Relaxed surfaces of CoNi7 (Fm-3m)

Miller indices refer to the conventional cell with roughly a = 7.0 Å. A slab's termination, or an adsorbate's site, needn't be the most stable one. Unless it was free, the lattice is the bulk crystal's, which may come from another functional.

A (111) slab (3 Co and 21 Ni atoms, net moment 19.7 μB), relaxed in RPBE with the first 12 atoms held:
24
Lattice="5.0254 0 0 -2.5127 4.3522 0 0 0 24.2781" pbc="T T F"
Co 0 0 5.803
Ni 2.513 0.001 5.788
Ni 1.257 2.175 5.788
Ni 3.768 2.175 5.788
Ni 0 1.454 7.813
Ni 2.513 1.451 7.808
Ni -1.254 3.625 7.813
Ni 1.254 3.625 7.813
Ni 1.256 0.725 9.863
Ni 3.769 0.725 9.863
Co 0 2.901 9.863
Ni 2.513 2.901 9.863
Ni 0 0 11.914
Ni 2.513 0 11.915
Ni 1.257 2.176 11.915
Ni 3.769 2.176 11.915
Ni 0 1.45 13.958
Co 2.513 1.451 13.999
Ni -1.257 3.627 13.958
Ni 1.257 3.627 13.958
Ni 1.262 0.729 15.987
Ni 3.763 0.729 15.987
Ni 0 2.901 15.992
Ni 2.513 2.895 15.987

A (111) slab with O added as an adsorbate (9 Co, 63 Ni and 1 O atoms, net moment 58.6 μB), relaxed in RPBE with the first 36 atoms held:
73
Lattice="0 8.7043 0 -7.5381 4.3522 0 0 0 24.2781" pbc="T T F"
Ni -1.262 0.729 5.792
Ni -5.025 2.901 5.786
Ni -2.513 2.895 5.792
Ni 0 2.901 5.786
Ni -6.276 5.081 5.792
Ni -3.775 5.081 5.792
Ni -1.251 5.081 5.792
Ni -5.025 7.247 5.792
Ni 0 7.247 5.792
Ni -2.513 7.254 5.786
Ni -6.288 9.433 5.792
Ni -3.763 9.433 5.792
Co -2.513 1.451 7.779
Ni 0 1.45 7.82
Ni -6.282 3.627 7.82
Ni -3.769 3.627 7.82
Ni -1.257 3.627 7.82
Co -5.025 5.803 7.779
Ni -2.513 5.802 7.82
Co 0 5.803 7.779
Ni -6.281 7.979 7.82
Ni -3.77 7.979 7.82
Ni -1.256 7.979 7.82
Ni -5.025 10.154 7.82
Ni 0 0 9.863
Ni -3.769 2.176 9.863
Ni -1.256 2.176 9.863
Ni -5.025 4.352 9.863
Ni -2.513 4.352 9.863
Ni 0 4.352 9.863
Ni -6.282 6.528 9.863
Ni -3.769 6.528 9.863
Ni -1.256 6.528 9.863
Ni -5.025 8.704 9.863
Ni -2.513 8.704 9.863
Ni -6.282 10.88 9.863
Ni -1.256 0.725 11.921
Co -5.026 2.902 11.906
Ni -2.51 2.899 11.918
Co -0.003 2.897 11.92
Ni -6.283 5.077 11.916
Ni -3.769 5.079 11.906
Ni -1.255 5.076 11.909
Ni -5.023 7.254 11.909
Co -2.51 7.258 11.92
Ni 0 7.255 11.916
Ni -6.283 9.429 11.906
Ni -3.766 9.429 11.918
Ni -2.51 1.449 13.982
Ni -0.002 1.446 13.975
Ni -6.288 3.63 13.96
Ni -3.771 3.626 13.95
Ni -1.256 3.613 13.981
Ni -5.024 5.803 13.953
Ni -2.514 5.807 13.95
Ni -6.286 7.978 13.95
Ni -3.757 7.986 13.981
Ni -1.254 7.983 13.975
Ni -7.537 10.154 13.953
Ni -5.026 10.157 13.95
Ni -3.824 2.208 15.967
Ni -5.036 4.362 15.971
Co -2.523 4.352 15.957
Ni -3.772 6.52 15.973
Ni -1.264 6.477 15.963
Ni -6.241 6.561 15.963
Ni -7.533 8.711 15.973
Co -5.03 8.714 15.957
Ni -6.296 10.885 15.971
Ni -1.268 2.223 16.093
Co -7.513 4.337 16.079
Ni -2.559 8.69 16.093
O -1.231 0.711 17.199

A (111) slab with O added as an adsorbate (9 Co, 63 Ni and 1 O atoms, net moment 58.7 μB), relaxed in RPBE with the first 36 atoms held:
73
Lattice="0 8.7043 0 -7.5381 4.3522 0 0 0 24.2781" pbc="T T F"
Ni -1.262 0.729 5.792
Ni -5.025 2.901 5.786
Ni -2.513 2.895 5.792
Ni 0 2.901 5.786
Ni -6.276 5.081 5.792
Ni -3.775 5.081 5.792
Ni -1.251 5.081 5.792
Ni -5.025 7.247 5.792
Ni 0 7.247 5.792
Ni -2.513 7.254 5.786
Ni -6.288 9.433 5.792
Ni -3.763 9.433 5.792
Co -2.513 1.451 7.779
Ni 0 1.45 7.82
Ni -6.282 3.627 7.82
Ni -3.769 3.627 7.82
Ni -1.257 3.627 7.82
Co -5.025 5.803 7.779
Ni -2.513 5.802 7.82
Co 0 5.803 7.779
Ni -6.281 7.979 7.82
Ni -3.77 7.979 7.82
Ni -1.256 7.979 7.82
Ni -5.025 10.154 7.82
Ni 0 0 9.863
Ni -3.769 2.176 9.863
Ni -1.256 2.176 9.863
Ni -5.025 4.352 9.863
Ni -2.513 4.352 9.863
Ni 0 4.352 9.863
Ni -6.282 6.528 9.863
Ni -3.769 6.528 9.863
Ni -1.256 6.528 9.863
Ni -5.025 8.704 9.863
Ni -2.513 8.704 9.863
Ni -6.282 10.88 9.863
Ni -1.256 0.725 11.913
Co -5.027 2.902 11.919
Ni -2.515 2.903 11.913
Co -0.001 2.898 11.91
Ni -6.282 5.08 11.915
Ni -3.771 5.077 11.915
Ni -1.254 5.077 11.912
Ni -5.024 7.252 11.912
Co -2.511 7.256 11.91
Ni -0.002 7.252 11.915
Ni -6.282 9.431 11.915
Ni -3.771 9.431 11.913
Ni -6.282 3.627 13.949
Ni -2.515 5.805 13.948
Ni -6.285 7.979 13.948
Ni -2.506 1.447 13.954
Ni -3.779 3.629 13.974
Ni -1.253 3.625 13.958
Ni -7.531 5.793 13.97
Ni -5.025 5.792 13.977
Ni -3.766 7.977 13.958
Ni -1.244 7.978 13.97
Ni -7.528 10.16 13.977
Ni -5.033 10.162 13.974
Ni -3.727 2.152 15.966
Ni -1.259 2.183 15.978
Ni -0.006 4.348 15.976
Co -2.513 4.356 15.959
Ni -3.769 6.536 15.976
Ni -1.296 6.501 15.966
Ni -6.278 6.576 15.966
Co -5.029 8.703 15.959
Ni -2.52 8.703 15.978
Co -0.053 0.031 16.075
Ni -4.988 4.365 16.086
Ni -6.274 10.841 16.086
O -6.331 3.655 17.192

A (111) slab with O added as an adsorbate (9 Co, 63 Ni and 1 O atoms, net moment 58.4 μB), relaxed in RPBE with the first 36 atoms held:
73
Lattice="0 8.7043 0 -7.5381 4.3522 0 0 0 24.2781" pbc="T T F"
Co 0 0 5.803
Ni -3.768 2.175 5.788
Ni -1.257 2.175 5.788
Ni -5.025 4.353 5.788
Co -2.513 4.352 5.803
Ni 0 4.353 5.788
Ni -6.281 6.528 5.788
Ni -3.77 6.528 5.788
Ni -1.255 6.528 5.788
Co -5.025 8.704 5.803
Ni -2.513 8.705 5.788
Ni -6.283 10.88 5.788
Ni -2.513 1.451 7.808
Ni 0 1.454 7.813
Ni -6.279 3.625 7.813
Ni -3.772 3.625 7.813
Ni -1.254 3.625 7.813
Ni -5.025 5.803 7.808
Ni -2.513 5.806 7.813
Ni 0 5.803 7.808
Ni -6.284 7.977 7.813
Ni -3.767 7.977 7.813
Ni -1.259 7.977 7.813
Ni -5.025 10.158 7.813
Ni -1.256 0.725 9.863
Co -5.025 2.901 9.863
Ni -2.513 2.901 9.863
Co 0 2.901 9.863
Ni -6.282 5.078 9.863
Ni -3.769 5.078 9.863
Ni -1.256 5.078 9.863
Ni -5.025 7.254 9.863
Co -2.513 7.254 9.863
Ni 0 7.254 9.863
Ni -6.282 9.43 9.863
Ni -3.769 9.43 9.863
Ni -0.001 0.001 11.917
Ni -3.764 2.177 11.921
Ni -1.256 2.176 11.918
Ni -5.024 4.355 11.909
Ni -2.513 4.351 11.917
Ni -6.28 6.53 11.919
Ni -3.768 6.528 11.904
Ni -1.253 6.528 11.909
Ni -7.536 8.705 11.919
Ni -5.025 8.705 11.906
Ni -2.509 8.708 11.921
Ni -6.281 10.881 11.904
Ni -6.28 3.627 13.944
Ni -2.512 5.804 13.944
Ni -3.773 7.975 13.942
Ni -5.031 10.153 13.942
Co -2.511 1.451 13.999
Ni -0.003 1.453 13.967
Ni -3.756 3.617 13.975
Ni -1.256 3.623 13.967
Co -5.024 5.803 13.985
Ni -6.292 7.973 13.976
Ni -1.258 7.995 13.975
Co -7.537 10.156 13.985
Ni -6.226 5.054 15.967
Ni -3.766 5.086 15.971
Ni -1.249 5.138 15.967
Ni -5.018 7.241 15.973
Ni -2.519 7.257 15.976
Ni -6.289 9.442 15.973
Ni -3.809 9.406 15.957
Ni -7.529 11.605 15.971
Ni -5.025 11.599 15.976
Ni -2.537 2.911 16.083
Ni -7.502 7.274 16.091
Ni -1.261 9.403 16.083
O -1.245 2.183 17.2

A (110) slab (5 Co and 35 Ni atoms, net moment 36.2 μB), relaxed in r2SCAN:
40
Lattice="4.9267 0 0 0 6.9674 0 0 0 26.3368" pbc="T T F"
Ni 1.229 1.739 7.14
Ni 3.698 1.739 7.14
Co 2.463 3.488 8.239
Ni 0 3.501 8.263
Ni 0 6.957 8.256
Ni 2.463 6.96 8.254
Ni 1.232 5.227 9.44
Ni 3.694 5.227 9.44
Ni 1.232 1.738 9.485
Ni 3.695 1.738 9.485
Ni 0 3.496 10.709
Ni 2.463 3.493 10.701
Co 0 6.95 10.708
Ni 2.463 6.958 10.72
Ni 1.23 1.745 11.931
Ni 3.697 1.745 11.931
Ni 1.233 5.226 11.941
Ni 3.694 5.226 11.941
Ni 0 0.007 13.168
Ni 2.463 0.008 13.168
Ni 0 3.482 13.168
Co 2.463 3.481 13.168
Ni 1.23 1.745 14.406
Ni 3.697 1.745 14.406
Ni 1.233 5.226 14.396
Ni 3.694 5.226 14.396
Ni 0 3.496 15.628
Ni 2.463 3.493 15.636
Co 0 6.95 15.629
Ni 2.463 6.958 15.617
Ni 1.232 1.738 16.852
Ni 3.695 1.738 16.852
Ni 1.232 5.227 16.896
Ni 3.694 5.227 16.896
Ni 0 3.501 18.073
Co 2.463 3.488 18.097
Ni 0 6.957 18.081
Ni 2.463 6.96 18.083
Ni 1.229 1.739 19.197
Ni 3.698 1.739 19.197
